Relaxed structures: amorphous SiO2/HfO2 with an oxide layer of 75% Ga and 25% Sr

Each slab has the added oxide between SiO2 below and HfO2 above. Learned potentials melted, quenched and relaxed it. DFT then relaxed only its middle, for up to 12 steps.

A slab (Ga6Hf24O107Si24Sr2), relaxed in r2SCAN:
163
Lattice="10.5 0 0 0 10.5 0 0 0 29" pbc="T T F"
O 6.786 10.088 5.357
O 1.712 0.873 5.486
O 9.535 0.22 5.562
O 4.285 0.281 5.55
O 4.627 8.132 5.617
O 7.779 2.079 5.917
O 3.583 2.873 5.909
O 4.343 5.45 5.864
O 2.183 6.984 5.932
Si 5.308 9.598 5.968
Si 8.001 0.454 6.095
Si 3.167 1.306 6.118
O 9.868 6.897 6.242
Si 0.483 0.132 6.297
Si 3.774 6.914 6.328
O 8.024 4.979 6.508
O 0.832 9.074 6.571
Si 4.42 4.039 6.692
Si 0.841 7.464 6.72
Si 7.532 3.424 6.84
O 5.934 3.531 6.899
Si 8.569 6.41 7.131
O 7.524 7.674 7.373
O 5.565 9.463 7.565
O 7.997 10.326 7.624
O 0.487 0.898 7.744
O 3.092 1.121 7.723
O 3.866 6.94 7.973
Si 7.041 9.083 8.126
O 8.294 2.97 8.192
O 3.903 4.361 8.206
O 1.005 6.893 8.244
O 9.058 6.115 8.641
Si 1.804 0.98 8.689
Si 3.947 5.738 9.079
O 6.493 1.014 9.474
Si 7.731 2.125 9.503
O 2.21 10.216 9.625
O 1.824 2.28 9.726
Si 1.07 6.255 9.701
O 6.918 8.959 9.715
O 2.624 5.891 9.987
O 5.197 5.831 10.086
O 0.3 4.921 10.228
O 8.97 1.384 10.276
O 7.024 3.192 10.498
Si 6.249 10.261 10.51
Sr 8.431 7.023 10.695
O 0.546 7.415 10.716
O 4.674 10.075 10.881
Si 3.044 10.251 11.03
O 9.976 9.589 11.143
Si 2.046 2.526 11.34
Si 8.952 0.307 11.513
Si 10.438 4.412 11.725
Si 5.44 6.183 11.677
O 7.349 10.412 11.707
O 2.752 1.146 11.816
O 8.814 4.387 11.825
Si 0.677 8.632 11.775
O 0.58 2.926 11.924
O 6.373 7.404 11.867
O 2.242 9.11 11.858
O 2.984 3.703 12.035
Si 7.345 3.743 11.959
O 6.186 4.816 12.302
O 4.039 6.061 12.519
O 0.407 5.465 12.815
O 9.443 0.828 12.93
O 7.131 2.743 13.235
Si 3.421 4.733 13.206
O 0.262 8.165 13.241
Ga 8.352 1.641 14.066
O 4.434 4.09 14.363
O 7.842 5.138 14.422
O 2.43 5.332 14.388
Hf 0.849 6.641 14.39
Ga 6.245 4.333 14.525
O 2.24 2.004 14.896
O 9.574 2.78 14.901
O 7.606 0.637 15.39
Ga 0.674 2.358 15.581
O 10.246 5.716 15.621
O 6.783 8.527 15.775
O 9.326 9.131 15.798
Hf 8.82 4.461 15.903
O 1.365 7.97 16.034
O 6.636 3.324 16.084
O 3.879 7.181 16.085
Si 7.85 9.654 16.083
Ga 3.36 1.374 16.19
Hf 3.677 5.234 16.206
O 5.767 5.628 16.158
O 5.069 1.025 16.316
Ga 5.778 7.45 16.803
Ga 10.422 8.477 17.037
O 2.424 10.447 17.041
Hf 6.654 1.587 17.249
O 1.959 5.438 17.203
O 0.259 2.412 17.339
Hf 2.938 8.517 17.291
O 8.23 5.576 17.429
O 2.863 2.492 17.625
O 7.73 10.256 17.663
O 8.174 3.016 17.773
O 4.823 8.814 17.769
Hf 6.425 4.572 17.944
O 4.38 4.725 18.08
O 0.091 9.878 18.276
Hf 1.326 1.094 18.407
O 10.165 7.253 18.406
O 6.395 6.646 18.538
O 5.63 2.646 18.683
Hf 1.332 5.975 18.911
O 2.447 7.757 19.09
Hf 8.477 6.462 19.219
Hf 3.741 3.121 19.302
Hf 9.225 3.079 19.445
O 10.16 4.868 19.394
Hf 8.908 10.228 19.433
O 10.297 1.381 19.726
O 7.783 1.304 19.879
O 2.604 1.441 19.908
O 7.595 4.647 19.863
O 2.469 4.655 19.924
Sr 5.099 8.133 19.923
O 7.931 8.397 19.89
O 3.784 3.036 21.538
O 9.034 3.032 21.534
O 3.784 6.535 21.537
O 9.033 6.531 21.535
O 3.784 10.033 21.537
O 9.033 10.031 21.535
O 1.255 3.032 21.733
O 6.506 3.031 21.732
O 1.256 6.534 21.732
O 6.504 6.532 21.73
O 1.255 10.034 21.732
O 6.504 10.032 21.73
Hf 2.368 1.283 22.021
Hf 7.618 1.282 22.017
Hf 2.368 4.785 22.021
Hf 7.619 4.782 22.017
Hf 2.369 8.284 22.02
Hf 7.618 8.283 22.017
Hf 5.033 3.032 23.122
Hf 10.281 3.031 23.121
Hf 5.032 6.531 23.121
Hf 10.281 6.531 23.12
Hf 5.032 10.031 23.122
Hf 10.282 10.031 23.121
O 0.926 1.281 23.545
O 3.734 1.285 23.495
O 6.177 1.282 23.543
O 8.984 1.285 23.492
O 0.925 4.782 23.543
O 3.734 4.788 23.497
O 6.177 4.781 23.543
O 8.984 4.784 23.493
O 0.926 8.282 23.544
O 3.735 8.285 23.496
O 6.178 8.281 23.541
O 8.984 8.283 23.492

A slab (Ga6Hf24O107Si24Sr2), relaxed in r2SCAN:
163
Lattice="10.5 0 0 0 10.5 0 0 0 28" pbc="T T F"
O 10.209 9.089 5.019
O 7.659 10.104 5.009
O 9.969 1.146 5.106
O 5.818 1.536 5.124
O 5.078 9.391 5.084
O 4.571 6.675 5.2
O 2.568 8.235 5.219
O 1.618 2.688 5.369
Si 9.177 10.267 5.539
Si 6.171 0 5.585
O 4.926 4.071 5.571
O 2.42 5.132 5.61
Si 4.148 8.184 5.673
Si 1.2 8.951 5.733
O 1.77 10.483 5.745
O 7.561 3.459 5.758
Si 0.911 1.338 5.875
Si 6.017 2.934 5.963
Si 4.015 5.354 5.988
Si 1.333 4.062 6.204
O 10.188 4.301 6.211
Si 8.727 3.839 6.848
O 0.701 8.116 7.037
O 6.209 0.022 7.215
O 9.097 10.41 7.179
O 4.386 8.223 7.296
O 0.667 1.459 7.475
O 5.759 2.565 7.534
O 4.184 5.686 7.597
O 1.819 3.884 7.725
O 8.077 5.046 7.709
O 8.884 2.545 7.821
Si 9.695 1.157 8.065
Si 5.887 1.155 8.325
Si 4.749 7.035 8.356
O 6.361 6.863 8.566
Si 0.97 7.788 8.572
O 2.36 7.056 8.729
Si 7.284 5.616 8.981
O 4.387 0.957 9.076
O 10.408 6.766 9.168
Si 1.573 3.846 9.322
O 1.038 9.223 9.315
O 9.779 0.672 9.594
O 6.939 0.963 9.566
O 6.391 4.438 9.575
O 0.02 4.203 9.723
O 2.033 2.367 9.812
O 4.384 6.943 9.958
Si 3.552 1.871 10.15
O 4.308 3.284 10.145
O 2.398 4.972 10.237
Si 9.911 5.65 10.234
O 8.332 5.869 10.173
Si 2.84 6.559 10.194
Si 0.123 10.039 10.41
Si 5.641 3.816 10.816
O 9.799 8.855 11.149
Si 6.89 1.062 11.203
O 1.078 0.269 11.475
O 6.455 2.601 11.5
O 2.223 7.237 11.503
O 3.59 1.387 11.705
O 10.434 5.936 11.741
O 5.79 0.082 11.888
O 8.253 0.759 12.027
O 5.188 4.848 12.001
Ga 0.421 7.692 11.966
Si 4.499 0.513 12.779
O 7.712 4.86 12.753
Sr 2.21 4.949 12.933
Ga 1.784 10.185 13.001
Si 6.222 5.188 13.231
O 3.532 9.81 13.252
O 9.814 2.262 13.515
O 0.89 8.567 13.513
Si 8.582 1.16 13.579
Ga 8.793 3.863 13.797
O 5.847 6.624 13.888
O 4.836 1.284 14.161
O 7.456 2.181 14.157
O 0.128 4.506 14.174
O 1.249 0.642 14.541
O 5.736 4.261 14.546
O 8.951 10.472 14.601
O 2.464 3.533 14.859
Hf 0.782 2.565 15.104
Ga 5.85 2.484 15.152
Hf 0.001 9.231 15.24
O 9.622 7.401 15.431
O 8.503 4.521 15.483
Ga 5.513 5.931 15.538
Ga 10.12 5.64 15.599
Sr 3.281 0.409 16.175
O 4.533 2.654 16.562
O 4.094 5.699 16.611
O 1.444 9.285 16.602
O 9.669 2.229 16.693
O 1.164 5.306 16.683
O 6.995 2.22 16.852
O 1.753 2.283 16.914
O 6.691 6.197 16.9
Hf 2.969 4.06 17.037
O 6.965 9.357 17.043
O 9.449 9.395 16.998
Hf 8.281 0.544 17.35
Hf 8.409 3.869 17.42
O 9.213 5.77 17.434
Hf 8.307 7.64 17.382
O 4.634 0.499 18.225
Hf 5.551 2.35 18.432
O 4.539 7.729 18.438
Hf 0.53 2.163 18.545
Hf 5.42 5.972 18.534
Hf 0.627 9.261 18.499
O 4.447 4.101 18.622
Hf 0.457 5.847 18.586
Hf 5.659 9.33 18.597
O 9.74 0.589 18.716
O 9.835 3.837 18.788
O 9.762 7.681 18.755
O 6.998 4.011 18.867
O 1.862 4.11 18.892
O 1.768 0.49 18.998
O 7.086 0.653 18.979
O 1.709 7.5 18.972
O 7.053 7.531 19.016
O 0.652 2.298 20.627
O 5.902 2.301 20.631
O 0.657 5.801 20.629
O 5.905 5.799 20.63
O 0.654 9.303 20.63
O 5.905 9.302 20.631
O 3.18 2.3 20.829
O 8.431 2.299 20.826
O 3.184 5.799 20.827
O 8.433 5.8 20.824
O 3.183 9.3 20.827
O 8.432 9.3 20.833
Hf 2.069 0.549 21.112
Hf 7.32 0.55 21.116
Hf 2.07 4.05 21.113
Hf 7.319 4.05 21.113
Hf 2.071 7.55 21.113
Hf 7.321 7.549 21.115
Hf 4.655 2.299 22.218
Hf 9.906 2.298 22.214
Hf 4.657 5.798 22.217
Hf 9.906 5.798 22.214
Hf 4.657 9.3 22.216
Hf 9.909 9.299 22.218
O 0.705 0.551 22.586
O 3.512 0.55 22.64
O 5.953 0.551 22.589
O 8.763 0.551 22.642
O 0.702 4.049 22.584
O 5.952 4.048 22.587
O 8.761 4.05 22.637
O 3.51 4.05 22.642
O 5.954 7.548 22.587
O 8.763 7.547 22.641
O 0.704 7.551 22.585
O 3.513 7.55 22.639

A slab (Ga6Hf24O107Si24Sr2), relaxed in r2SCAN:
163
Lattice="10.5 0 0 0 10.5 0 0 0 29" pbc="T T F"
O 7.376 3.233 5.122
O 6.539 0.26 5.53
Si 7.037 1.801 5.907
O 9.09 5.178 6.023
O 6.461 5.6 6.077
Si 7.638 4.477 6.163
O 8.537 1.467 6.435
O 4.227 7.091 6.536
O 10.352 9.984 6.492
O 5.668 2.308 6.647
O 6.605 8.215 6.595
O 0.634 2.072 6.716
Si 6.073 9.755 6.747
O 10.481 7.232 6.751
Si 5.798 6.813 6.905
O 4.453 9.65 6.884
Si 9.944 0.983 7.022
O 2.06 8.692 7.017
O 3.15 3.108 7.112
O 0.946 4.693 7.124
Si 10.15 5.696 7.148
Si 0.469 8.68 7.268
Si 3.575 8.362 7.354
Si 1.544 3.213 7.453
O 7.687 3.846 7.661
Si 4.573 2.698 7.773
O 6.627 10.364 8.163
O 5.784 6.479 8.513
O 9.738 0.863 8.622
O 9.519 5.755 8.641
O 4.537 1.378 8.729
O 5.279 3.87 8.688
O 0.088 8.867 8.85
O 3.736 7.984 8.943
O 1.504 2.949 9.041
Si 6.876 3.673 9.046
Si 5.978 0.838 9.294
O 6.988 2.113 9.475
Si 10.489 10.321 9.639
Si 4.854 7.063 9.696
O 1.526 0.381 9.77
O 7.59 4.602 10.136
Si 8.857 5.624 10.141
Si 1.743 1.926 10.234
O 3.985 5.839 10.382
O 5.741 0.243 10.758
O 8.376 6.994 10.8
O 5.687 7.824 10.791
O 3.172 2.216 10.902
O 10.069 5.073 11.135
Sr 1.28 7.12 11.141
O 9.864 10.074 11.098
O 0.6 2.27 11.307
Ga 6.911 7.03 11.944
Si 4.19 5.734 12.007
Si 5.443 0.382 12.356
Si 3.526 2.658 12.416
O 5.712 5.71 12.527
O 3.677 4.269 12.556
O 3.207 6.891 12.563
O 1.19 8.987 12.625
Si 10.352 9.89 12.694
O 4.903 1.9 12.774
Si 10.017 4.962 12.805
O 4.297 9.85 12.772
Si 0.675 2.228 12.927
O 6.851 0.16 13.13
O 8.613 5.558 13.297
O 0.785 5.831 13.3
O 0.096 0.827 13.404
O 2.243 2.34 13.364
O 10.241 3.455 13.387
O 6.935 7.981 13.465
O 9.109 9.315 13.544
Hf 3.154 8.633 13.812
Si 7.529 9.402 13.922
Sr 4.933 4.894 14.911
O 4.468 7.62 14.855
O 7.346 3.677 14.988
Ga 8.312 5.274 15.089
Ga 1.151 6.012 15.153
O 1.489 7.828 15.176
O 2.581 10.037 15.159
O 7.047 9.434 15.493
Ga 6.04 7.883 15.698
O 2.692 5.28 15.861
O 10 5.486 15.919
O 6.869 6.165 15.851
Si 1.486 9.234 16.026
O 0.044 9.898 16.26
Ga 7.366 2.861 16.537
O 5.806 2.183 17.288
O 8.415 1.61 17.463
O 5.492 7.49 17.477
O 2.09 9.091 17.564
O 8.171 4.221 17.674
O 4.883 4.69 17.696
O 1.26 6.652 17.757
O 1.27 4.089 17.936
Hf 2.887 5.392 17.895
O 8.448 6.792 17.873
O 4.824 10.039 17.9
Hf 10.038 0.327 17.955
O 1.479 1.111 17.963
O 8.307 9.649 17.984
Hf 6.659 0.372 18.122
Hf 10.084 5.582 18.095
Hf 6.652 5.84 18.075
Ga 3.087 0.169 18.257
O 3.496 1.796 19.157
Hf 5.041 3.11 19.159
O 3.314 6.99 19.206
Hf 4.914 8.347 19.244
Hf 1.559 2.696 19.297
Hf 1.487 8.063 19.29
Hf 8.434 8.176 19.347
O 10.114 1.859 19.429
Hf 8.43 2.972 19.355
O 6.709 1.783 19.587
O 10.193 7.062 19.608
O 10.342 9.575 19.573
O 3.182 4.224 19.681
O 6.653 4.387 19.714
O 6.618 7.09 19.654
O 9.915 4.405 19.754
O 3.101 9.527 19.803
O 6.593 9.609 19.768
O 1.414 3.177 21.408
O 4.908 3.178 21.407
O 8.411 3.183 21.402
O 1.409 8.429 21.405
O 4.917 8.43 21.403
O 8.408 8.431 21.405
O 1.41 0.453 21.605
O 4.914 0.454 21.598
O 8.412 0.459 21.589
O 1.414 5.703 21.6
O 4.912 5.705 21.596
O 8.411 5.706 21.598
Hf 3.162 4.588 21.892
Hf 6.66 4.59 21.887
Hf 10.161 4.592 21.888
Hf 3.161 9.841 21.888
Hf 6.664 9.838 21.887
Hf 10.159 9.841 21.889
Hf 1.411 1.927 22.992
Hf 4.913 1.923 22.989
Hf 8.411 1.925 22.984
Hf 1.412 7.175 22.988
Hf 4.913 7.175 22.987
Hf 8.411 7.175 22.989
O 3.163 0.776 23.415
O 6.666 0.774 23.412
O 10.157 0.777 23.415
O 3.161 3.216 23.366
O 6.66 3.215 23.358
O 10.16 3.218 23.359
O 3.163 6.027 23.416
O 6.66 6.024 23.415
O 10.161 6.027 23.414
O 3.162 8.468 23.357
O 6.661 8.467 23.363
O 10.156 8.468 23.36

A slab (Ga6Hf24O107Si24Sr2), relaxed in r2SCAN:
163
Lattice="10.5 0 0 0 10.5 0 0 0 29" pbc="T T F"
O 6.931 1.698 5.326
O 7.755 9.486 5.55
O 6.355 4.455 5.555
O 8.863 3.273 5.675
O 6.727 7.056 5.825
O 9.401 7.14 5.913
Si 7.271 3.165 5.97
Si 6.895 0.259 6.127
O 5.298 10.439 6.129
O 0.881 2.665 6.163
O 4.234 6.1 6.24
Si 8.002 7.991 6.211
Si 5.842 5.8 6.37
O 1.516 6.285 6.378
O 3.029 1.208 6.747
Si 10.006 3.238 6.812
O 3.01 3.944 6.77
Si 10.464 6.344 6.919
Si 2.876 5.554 6.963
Si 2.219 2.569 7.082
Si 4.367 0.51 7.333
O 10.113 4.796 7.258
O 7.133 3.147 7.582
O 7.339 0.576 7.686
O 8.03 8.326 7.796
O 6.109 5.636 7.958
O 9.803 2.257 8.13
O 5.075 1.674 8.235
O 10.271 7.116 8.342
O 4.183 9.731 8.295
Si 6.678 1.872 8.453
O 2.779 5.827 8.563
O 1.797 2.549 8.661
Si 8.895 7.682 9.001
O 5.931 8.142 9.198
Si 6.322 6.559 9.29
Si 0.343 2.347 9.358
Si 4.491 8.778 9.533
O 7.922 6.535 9.666
O 7.196 1.974 9.94
O 3.435 7.666 9.93
Si 3.546 5.905 10.109
O 9.137 8.871 10.077
O 0.368 0.966 10.212
O 5.249 6.006 10.335
O 10.317 3.472 10.43
O 3.817 4.26 10.778
O 4.479 9.755 10.873
O 0.804 8.159 11.2
O 2.446 6.049 11.389
Si 6.996 1.944 11.517
Si 9.823 8.73 11.514
Si 0.655 0.77 11.784
O 2.185 0.264 11.899
O 5.642 2.667 11.938
O 6.881 0.39 12.015
Si 9.808 3.287 11.967
O 8.319 2.623 12.147
Si 1.828 7.311 12.104
Si 3.436 9.777 12.079
Si 4.431 3.744 12.164
O 10.074 10.151 12.329
O 8.989 7.785 12.497
O 0.289 2.119 12.602
O 2.964 8.361 12.726
O 9.831 4.613 12.833
O 3.244 2.969 12.952
O 4.384 0.059 13.23
Si 6.056 10.227 13.235
Ga 9.728 6.333 13.267
O 5.117 4.66 13.421
O 6.29 8.662 13.383
O 1.031 6.814 13.452
Ga 3.415 1.621 14.04
O 6.557 0.561 14.516
O 1.82 0.895 14.506
O 8.429 6.406 14.673
Ga 6.922 7.628 14.741
Sr 9.018 0.172 14.887
Si 5.416 4.88 15.011
O 5.558 6.494 15.202
Sr 2.731 6.807 15.251
O 4.168 1.631 15.77
O 6.628 4.092 15.812
O 4.022 4.521 15.871
O 7.543 8.826 16.025
O 0.367 9.673 16.142
Hf 2.093 0.111 16.222
Ga 5.823 0.849 16.157
Ga 9.272 6.118 16.241
O 3.361 9.098 16.214
O 0.411 6.849 16.254
O 7.474 1.358 16.835
Hf 3.651 3.326 17.435
O 9.162 4.697 17.393
Hf 7.472 3.286 17.479
O 2.272 1.701 17.559
O 5.49 10.16 17.584
O 8.834 7.247 17.736
Hf 0.329 8.305 17.677
O 2.332 7.201 17.804
O 9.393 2.313 17.86
O 5.485 2.584 17.917
O 1.808 4.24 17.883
O 5.589 7.55 17.955
Hf 7.348 8.767 18.031
Hf 3.848 8.678 18.16
Ga 0.221 3.439 18.387
O 1.8 9.679 18.359
O 9.342 9.666 18.373
O 4.022 4.907 18.821
O 7.149 4.871 18.969
Hf 8.928 0.896 19.281
Hf 5.589 0.982 19.277
Hf 2.067 5.869 19.251
Hf 8.962 5.932 19.308
Hf 5.564 6.096 19.344
Hf 2.258 0.837 19.408
O 7.186 10.204 19.486
O 0.321 7.302 19.615
O 3.968 10.145 19.571
O 7.358 2.198 19.718
O 0.14 4.785 19.662
O 0.407 1.85 19.766
O 3.764 2.177 19.771
O 3.795 7.291 19.84
O 7.377 7.352 19.808
O 2.074 0.94 21.431
O 5.577 0.94 21.431
O 9.072 0.934 21.428
O 2.068 6.189 21.429
O 5.575 6.191 21.426
O 9.078 6.184 21.427
O 2.075 3.465 21.62
O 5.574 3.466 21.617
O 9.074 3.46 21.623
O 2.074 8.715 21.621
O 5.574 8.717 21.618
O 9.076 8.711 21.62
Hf 0.325 2.346 21.912
Hf 3.824 2.349 21.912
Hf 7.323 2.347 21.913
Hf 0.324 7.595 21.913
Hf 3.823 7.601 21.91
Hf 7.323 7.598 21.908
Hf 2.074 4.933 23.011
Hf 5.574 4.934 23.008
Hf 9.074 4.932 23.012
Hf 2.075 10.182 23.013
Hf 5.575 10.183 23.012
Hf 9.074 10.18 23.012
O 0.322 0.972 23.383
O 3.824 0.974 23.383
O 7.325 0.974 23.387
O 0.325 3.781 23.438
O 3.825 3.784 23.438
O 7.321 3.784 23.438
O 0.321 6.222 23.388
O 3.822 6.225 23.379
O 7.324 6.225 23.379
O 0.325 9.031 23.439
O 3.825 9.033 23.439
O 7.323 9.032 23.435

A slab (Ga6Hf24O107Si24Sr2), relaxed in r2SCAN:
163
Lattice="10.5 0 0 0 10.5 0 0 0 29" pbc="T T F"
O 0.493 5.216 5.272
O 2.573 7.153 5.46
O 10.473 7.84 5.715
O 10.097 2.412 5.876
Si 1.056 6.641 5.898
O 5.292 7.533 5.98
O 3.752 9.564 6.012
O 7.954 8.522 6.125
Si 0.107 3.94 6.264
O 7.368 5.939 6.34
Si 3.743 7.962 6.312
O 5.491 1.182 6.479
Si 6.806 7.455 6.596
O 10.063 10.273 6.602
Si 9.496 8.738 6.668
O 2.925 1.389 6.751
Si 4.159 0.345 6.904
O 8.011 1.134 7.012
Si 9.605 1.288 6.984
O 1.523 3.655 6.968
O 6.892 3.44 7.133
O 9.396 4.462 7.202
Si 6.64 1.864 7.41
Si 7.82 4.749 7.365
O 1.114 6.364 7.49
Si 2.595 2.684 7.642
O 3.295 7.754 7.877
O 3.906 3.559 7.961
O 6.683 7.696 8.207
O 9.544 8.254 8.229
O 5.128 5.672 8.429
O 4.412 10.347 8.441
O 10.08 1.79 8.478
Si 2.109 6.927 8.622
O 7.615 5.301 8.884
O 6.284 1.548 8.975
O 2.072 2.208 9.078
Si 4.027 4.717 9.082
Si 6.416 6.373 9.092
O 2.719 5.611 9.398
O 1.283 7.842 9.639
Si 10.302 8.511 9.631
Si 5.08 0.663 9.663
O 10.486 10.099 9.734
Si 10.249 1.149 10.007
O 4.791 4.035 10.316
O 3.976 1.525 10.457
Si 2.491 2.113 10.634
O 6.211 6.578 10.687
O 9.414 7.92 10.83
O 5.53 10.238 10.918
O 1.022 1.562 11.077
O 9.156 1.555 11.122
O 2.726 3.363 11.652
O 4.424 8.075 11.743
Si 4.226 4.007 11.818
Si 5.288 6.764 12.013
Si 4.478 9.635 12.106
O 3.008 10.24 12.248
O 4.234 5.55 12.289
Si 9.443 8.418 12.387
Sr 7.119 1.161 12.579
O 0.239 9.35 12.602
Ga 10.259 2.05 12.721
O 5.168 3.144 12.795
O 8.029 9.129 12.751
O 6.181 6.89 13.372
O 9.527 7.123 13.412
O 0.401 3.707 13.506
O 5.359 10.015 13.463
O 8.713 2.504 13.64
O 0.966 1.15 13.937
Hf 1.775 9.708 13.882
O 7.525 4.868 14.445
O 3.484 8.608 14.367
Ga 4.844 3.484 14.56
Ga 1.492 2.786 14.703
Hf 7.342 8.861 14.68
O 7.724 0.292 14.822
Si 6.442 5.991 14.771
Hf 9.236 3.945 14.876
Si 10.135 7.384 14.918
O 1.041 8.12 14.887
Si 4.465 9.724 14.934
O 3.181 3.041 15.162
O 5.061 5.203 15.26
O 3.425 0.386 15.385
O 5.641 2.23 15.554
O 9.153 8.56 15.571
O 9.997 5.967 15.737
O 6.85 7.145 15.773
O 5.732 9.52 15.891
O 0.44 3.322 16.131
Hf 7.173 1.222 16.435
O 8.439 2.809 16.486
Hf 3.936 1.797 16.887
Ga 4.697 5.192 17.222
O 0.774 10.456 17.368
Ga 9.981 2.972 17.622
O 8.216 10.488 17.638
O 3.625 3.727 17.682
Ga 10.049 6.249 17.721
Hf 9.843 9.106 17.671
O 5.606 1.064 17.806
O 6.332 4.585 17.766
O 4.092 6.738 17.869
O 0.917 7.492 17.984
O 8.738 7.439 18.052
O 3.08 0.846 18.355
O 9.476 4.619 18.369
Sr 6.337 7.759 18.641
O 9.936 1.822 18.951
Hf 1.182 0.57 19.223
Hf 7.575 4.316 19.227
Hf 2.708 7.633 19.155
O 4.262 9.005 19.292
O 9.848 9.783 19.532
Hf 4.863 0.381 19.629
Hf 8.381 0.605 19.659
Hf 3.239 3.784 19.75
O 7.368 2.396 19.907
O 6.784 9.891 19.901
O 4.494 2.373 19.997
O 1.768 2.526 19.951
O 2.478 5.806 19.951
O 7.037 5.908 20.046
O 1.84 9.359 19.997
O 0.291 0.659 21.637
O 5.54 0.662 21.641
O 0.292 4.16 21.633
O 5.54 4.165 21.643
O 0.289 7.659 21.634
O 5.54 7.662 21.644
O 2.82 0.658 21.84
O 8.07 0.658 21.827
O 2.821 4.157 21.837
O 8.071 4.158 21.828
O 2.821 7.66 21.839
O 8.067 7.656 21.835
Hf 1.708 2.408 22.122
Hf 6.955 2.408 22.118
Hf 1.708 5.908 22.119
Hf 6.953 5.906 22.126
Hf 1.707 9.407 22.122
Hf 6.955 9.408 22.121
Hf 4.294 0.658 23.229
Hf 9.541 0.656 23.219
Hf 4.293 4.158 23.23
Hf 9.543 4.155 23.218
Hf 4.293 7.658 23.23
Hf 9.544 7.654 23.22
O 0.339 2.411 23.593
O 5.59 2.411 23.595
O 8.397 2.406 23.642
O 0.339 5.905 23.59
O 3.147 5.909 23.65
O 5.59 5.909 23.605
O 8.398 5.904 23.648
O 0.34 9.404 23.593
O 5.592 9.411 23.599
O 8.399 9.409 23.643
O 3.148 2.408 23.654
O 3.149 9.409 23.653

A slab (Ga6Hf24O107Si24Sr2), relaxed in r2SCAN:
163
Lattice="10.5 0 0 0 10.5 0 0 0 29" pbc="T T F"
O 1.396 0.926 5.488
O 4.021 1.155 5.529
O 2.792 8.955 5.535
O 6.609 2.054 5.683
O 0.823 3.657 5.793
Si 2.76 0.124 5.948
O 9.337 1.757 5.935
O 4.261 6.503 5.985
O 4.731 3.863 6.058
Si 0.438 2.083 6.178
Si 5.057 2.26 6.216
O 1.676 6.366 6.382
Si 2.963 7.455 6.365
O 9.622 5.495 6.594
Si 7.914 2.068 6.688
Si 0.707 5.04 6.732
Si 5.08 5.308 6.783
O 6.716 5.609 6.796
O 8.079 3.522 7.392
Si 8.201 5.135 7.365
O 2.84 0.066 7.567
O 0.707 1.94 7.76
O 5.08 1.998 7.829
O 3.342 8.028 7.842
O 7.493 1.018 7.879
O 5.368 9.921 8.142
O 1.086 4.467 8.244
O 4.499 5.243 8.312
Si 3.788 9.513 8.335
Si 6.01 0.874 8.558
O 8.447 5.785 8.822
Si 0.792 3.009 8.963
O 2.072 2.257 9.645
O 0.511 0.063 9.814
Si 4.628 4.711 9.832
O 10.105 3.312 10.032
O 3.071 10.086 9.957
O 6.372 0.546 10.107
O 9.678 7.963 10.085
O 3.072 4.737 10.187
Si 8.569 6.719 10.158
Si 1.919 0.769 10.272
O 4.487 8.253 10.269
O 5.278 3.303 10.427
O 7.228 7.604 10.449
O 5.523 5.766 10.59
Si 10.24 9.399 10.709
Si 5.693 7.336 10.931
O 0.789 5.38 11.185
O 8.835 5.501 11.239
O 8.895 10.319 11.175
Si 10.037 4.366 11.332
Ga 3.064 8.54 11.327
Si 7.373 0.435 11.394
Si 2.35 5.309 11.495
O 1.008 8.996 11.697
O 2.162 1.215 11.82
O 2.869 6.747 11.916
O 7.086 1.961 11.961
Si 5.758 2.923 11.958
O 2.607 4.059 12.543
O 10.172 3.477 12.641
O 5.64 7.414 12.552
O 6.788 9.958 12.553
O 4.435 2.182 12.708
Si 2.779 2.454 12.719
O 6.087 4.244 12.833
O 3.675 9.127 13.032
Si 4.667 8.02 13.694
O 2.059 2.123 14.137
Si 7.073 9.63 14.123
Ga 0.207 2.672 14.204
Si 6.92 4.478 14.232
Sr 0.704 9.385 14.157
O 7.88 3.245 14.421
O 7.537 5.949 14.358
O 8.445 8.815 14.405
O 3.956 6.915 14.593
O 9.847 1.134 14.721
O 5.727 8.845 14.716
Sr 4.173 0.629 14.885
O 10.489 6.897 14.852
O 6.885 0.508 14.964
Ga 8.668 7.09 15.154
Ga 8.21 1.715 15.3
O 5.742 4.336 15.425
O 10.261 3.957 15.494
Ga 4.219 5.409 15.476
Ga 0.86 5.458 15.499
O 2.553 4.672 15.639
O 2.559 9.582 15.63
O 8.335 7.593 16.972
O 7.998 2.421 17.059
O 4.646 0.134 17.263
O 4.35 2.806 17.323
O 1.005 2.711 17.431
O 7.922 4.97 17.378
O 0.816 5.278 17.413
O 4.465 5.362 17.364
O 0.864 7.946 17.355
O 4.39 8.09 17.407
O 7.934 10.197 17.442
Hf 2.558 9.152 17.491
O 0.705 10.441 17.456
Hf 9.695 3.799 17.569
Hf 6.15 3.909 17.599
Hf 6.082 9.247 17.631
Hf 2.63 3.88 17.714
Hf 9.685 9.078 17.812
Hf 7.978 6.417 18.817
Hf 7.95 1.204 18.86
Hf 0.944 1.294 18.904
Hf 4.411 1.346 18.878
Hf 0.92 6.597 18.943
Hf 4.429 6.684 18.909
O 6.332 7.677 18.917
O 6.253 2.41 18.983
O 9.611 2.382 19.046
O 2.648 7.659 19.139
O 2.7 2.436 19.21
O 9.617 7.668 19.241
O 2.721 10.432 19.228
O 6.158 5.139 19.282
O 9.665 5.093 19.301
O 2.662 5.152 19.31
O 6.122 10.36 19.333
O 9.615 10.377 19.409
O 0.917 1.03 21.004
O 4.427 1.03 21.006
O 7.917 1.03 21.007
O 0.922 6.281 21.004
O 4.425 6.279 21.005
O 7.919 6.281 21.005
O 4.424 3.749 21.195
O 0.922 3.75 21.193
O 7.926 3.75 21.197
O 0.917 9.001 21.207
O 4.421 9.001 21.204
O 7.915 8.999 21.206
Hf 2.673 4.864 21.482
Hf 6.174 4.867 21.482
Hf 9.673 4.865 21.483
Hf 2.669 10.112 21.488
Hf 6.169 10.117 21.493
Hf 9.666 10.113 21.49
Hf 0.92 2.277 22.587
Hf 4.421 2.278 22.589
Hf 7.921 2.279 22.591
Hf 0.918 7.524 22.593
Hf 4.42 7.525 22.593
Hf 7.916 7.524 22.594
O 2.67 0.978 22.96
O 6.17 0.982 22.97
O 9.667 0.979 22.963
O 2.67 3.42 23.007
O 6.172 3.425 23.008
O 9.674 3.423 23.013
O 2.669 6.225 22.96
O 6.17 6.227 22.964
O 9.67 6.227 22.962
O 2.669 8.668 23.016
O 6.167 8.671 23.022
O 9.665 8.669 23.018
